Relaxed point defects in SmPdSc (P-62m)

Each is one defect in a periodic cell, named by the atoms that it adds and removes. Nearby atoms may have rearranged, and its site needn't be the most stable one. Unless it was free, the lattice is the bulk crystal's, which may come from another functional.

One interstitial H atom (HPd3Sc3Sm3), relaxed in r2SCAN with the lattice free:
10
Lattice="0.0003 0.0004 4.6819 -3.0378 6.3129 -0.0003 -6.986 -0.525 0.0004" pbc="T T T"
Sc -1.746 -0.041 2.312
Sc -5.803 1.332 2.313
Pd -3.159 2.153 2.312
Pd -6.414 4.033 2.312
Sc -9.02 4.16 2.312
H -5.727 1.464 4.653
Sm -8.101 1.864 4.654
Sm -4.546 3.509 4.653
Sm -7.232 5.921 4.653
Pd -3.133 5.956 4.653
